Relaxed surfaces of IrGa2Cu3O6 (C2/m)

Miller indices refer to the conventional cell with roughly a = 15.8 Å, b = 3.0 Å, c = 5.9 Å, beta = 107.2°. A slab's termination, or an adsorbate's site, needn't be the most stable one. Unless it was free, the lattice is the bulk crystal's, which may come from another functional.

A (100) slab with CO added as an adsorbate (1 C, 6 Cu, 4 Ga, 2 Ir and 13 O atoms), relaxed in r2SCAN with the first 8 atoms held:
26
Lattice="-6.0686 0 0 -3.0343 -5.9542 0 0 0 20.4228" pbc="T T F"
O -6.071 -2.756 5.944
O -3.036 -2.756 5.944
Ga -7.588 -3.762 6.496
Ga -4.554 -3.761 6.496
Cu -6.07 -0.992 6.514
Cu -3.035 -0.992 6.514
O -6.069 -5.124 6.886
O -3.035 -5.124 6.886
O -7.587 -3.521 8.411
O -4.553 -3.525 8.411
Cu -4.554 -1.775 8.924
Cu -1.518 -1.775 8.942
Ir -6.071 -4.765 8.963
Ir -3.035 -4.765 8.963
O -4.553 -0.051 9.511
O -1.519 -0.048 9.524
O -6.076 -4.419 11.018
O -3.031 -4.42 11.02
Ga -7.588 -5.767 11.43
Ga -4.553 -5.774 11.455
Cu -6.007 -2.627 11.556
Cu -3.102 -2.628 11.561
O -6.069 -0.81 11.987
O -3.038 -0.81 11.988
C -4.553 -3.223 13.045
O -4.555 -4.268 13.549

A (100) slab with CO added as an adsorbate (1 C, 6 Cu, 4 Ga, 2 Ir and 13 O atoms), relaxed in r2SCAN with the first 8 atoms held:
26
Lattice="-6.0686 0 0 -3.0343 -5.9542 0 0 0 20.4228" pbc="T T F"
O -6.071 -2.756 5.944
O -3.036 -2.756 5.944
Ga -7.588 -3.762 6.496
Ga -4.554 -3.761 6.496
Cu -6.07 -0.992 6.514
Cu -3.035 -0.992 6.514
O -6.069 -5.124 6.886
O -3.035 -5.124 6.886
O -7.587 -3.523 8.407
O -4.553 -3.53 8.41
Cu -4.552 -1.787 8.942
Ir -6.07 -4.767 8.963
Ir -3.036 -4.767 8.963
Cu -1.519 -1.782 8.983
O -4.553 -0.054 9.504
O -1.519 -0.043 9.553
O -6.088 -4.409 11.024
O -3.018 -4.409 11.024
Ga -7.587 -5.788 11.41
Cu -6.084 -2.591 11.408
Cu -3.021 -2.591 11.408
Ga -4.553 -5.721 11.494
O -6.065 -0.832 11.984
O -3.041 -0.832 11.984
C -4.558 -4.659 13.584
O -4.566 -4.315 14.655

A (100) slab with CO added as an adsorbate (1 C, 6 Cu, 4 Ga, 2 Ir and 13 O atoms), relaxed in r2SCAN with the first 8 atoms held:
26
Lattice="-6.0686 0 0 -3.0343 -5.9542 0 0 0 20.4228" pbc="T T F"
O -6.071 -2.756 5.944
O -3.036 -2.756 5.944
Ga -7.588 -3.762 6.496
Ga -4.554 -3.761 6.496
Cu -6.07 -0.992 6.514
Cu -3.035 -0.992 6.514
O -6.069 -5.124 6.886
O -3.035 -5.124 6.886
O -7.594 -3.529 8.409
O -4.549 -3.529 8.41
Cu -4.506 -1.773 8.888
Cu -1.567 -1.769 8.866
Ir -6.071 -4.761 8.972
Ir -3.037 -4.776 8.955
O -4.548 -0.059 9.494
O -1.525 -0.062 9.489
O -3.045 -4.456 11.031
O -6.067 -4.47 11.057
Ga -4.549 -5.855 11.408
Ga -7.576 -5.811 11.411
Cu -3.067 -2.663 11.441
O -6.051 -0.886 11.926
O -3.037 -0.908 11.973
Cu -5.691 -2.814 12.18
C -5.063 -3.208 13.826
O -4.637 -3.351 14.872

A (100) slab with H2O added as an adsorbate (6 Cu, 4 Ga, 2 H, 2 Ir and 13 O atoms), relaxed in r2SCAN with the first 8 atoms held:
27
Lattice="-6.0686 0 0 -3.0343 -5.9542 0 0 0 20.4228" pbc="T T F"
O -6.071 -2.756 5.944
O -3.036 -2.756 5.944
Ga -7.588 -3.762 6.496
Ga -4.554 -3.761 6.496
Cu -6.07 -0.992 6.514
Cu -3.035 -0.992 6.514
O -6.069 -5.124 6.886
O -3.035 -5.124 6.886
O -7.593 -3.53 8.414
O -4.54 -3.508 8.405
Ir -6.068 -4.76 8.973
Ir -3.03 -4.777 8.954
Cu -1.544 -1.793 8.965
Cu -4.527 -1.766 9.058
O -1.537 -0.057 9.512
O -4.53 -0.016 9.646
O -6 -4.393 11.018
O -3.076 -4.335 10.969
Cu -6.02 -2.543 11.337
Ga -4.495 -5.664 11.387
Cu -3.061 -2.553 11.355
Ga -7.665 -5.491 11.668
O -6.099 -0.794 11.911
O -2.976 -0.833 12.078
H -3.057 -0.801 13.045
O -7.528 -4.958 13.42
H -7.071 -4.12 13.534

A (100) slab with H2O added as an adsorbate (6 Cu, 4 Ga, 2 H, 2 Ir and 13 O atoms), relaxed in r2SCAN with the first 8 atoms held:
27
Lattice="-6.0686 0 0 -3.0343 -5.9542 0 0 0 20.4228" pbc="T T F"
O -6.071 -2.756 5.944
O -3.036 -2.756 5.944
Ga -7.588 -3.762 6.496
Ga -4.554 -3.761 6.496
Cu -6.07 -0.992 6.514
Cu -3.035 -0.992 6.514
O -6.069 -5.124 6.886
O -3.035 -5.124 6.886
O -7.588 -3.529 8.41
O -4.55 -3.519 8.407
Cu -1.528 -1.786 8.938
Ir -6.07 -4.765 8.962
Ir -3.034 -4.767 8.964
Cu -4.542 -1.779 8.992
O -1.521 -0.053 9.501
O -4.549 -0.038 9.565
O -6.046 -4.402 11.017
O -3.054 -4.398 11.025
Ga -4.551 -5.785 11.403
Cu -6.044 -2.584 11.371
Cu -3.055 -2.573 11.397
Ga -7.603 -5.704 11.519
O -6.083 -0.841 11.962
O -3.029 -0.819 12.007
H -7.156 -3.908 13.286
O -7.514 -4.798 13.454
H -6.792 -5.306 13.849

A (100) slab (6 Cu, 4 Ga, 2 Ir and 12 O atoms), relaxed in r2SCAN with the first 8 atoms held:
24
Lattice="-6.0686 0 0 -3.0343 -5.9542 0 0 0 20.4228" pbc="T T F"
O -6.071 -2.756 5.944
O -3.036 -2.756 5.944
Ga -7.588 -3.762 6.496
Ga -4.554 -3.761 6.496
Cu -6.07 -0.992 6.514
Cu -3.035 -0.992 6.514
O -6.069 -5.124 6.886
O -3.035 -5.124 6.886
O -7.587 -3.53 8.408
O -4.553 -3.53 8.408
Ir -6.07 -4.768 8.962
Ir -3.036 -4.768 8.961
Cu -4.552 -1.791 8.962
Cu -1.519 -1.791 8.961
O -4.553 -0.052 9.516
O -1.519 -0.052 9.516
O -6.07 -4.414 11.037
O -3.036 -4.414 11.038
Ga -7.587 -5.772 11.428
Ga -4.553 -5.772 11.428
Cu -6.07 -2.589 11.405
Cu -3.036 -2.589 11.405
O -6.071 -0.826 11.981
O -3.036 -0.826 11.981
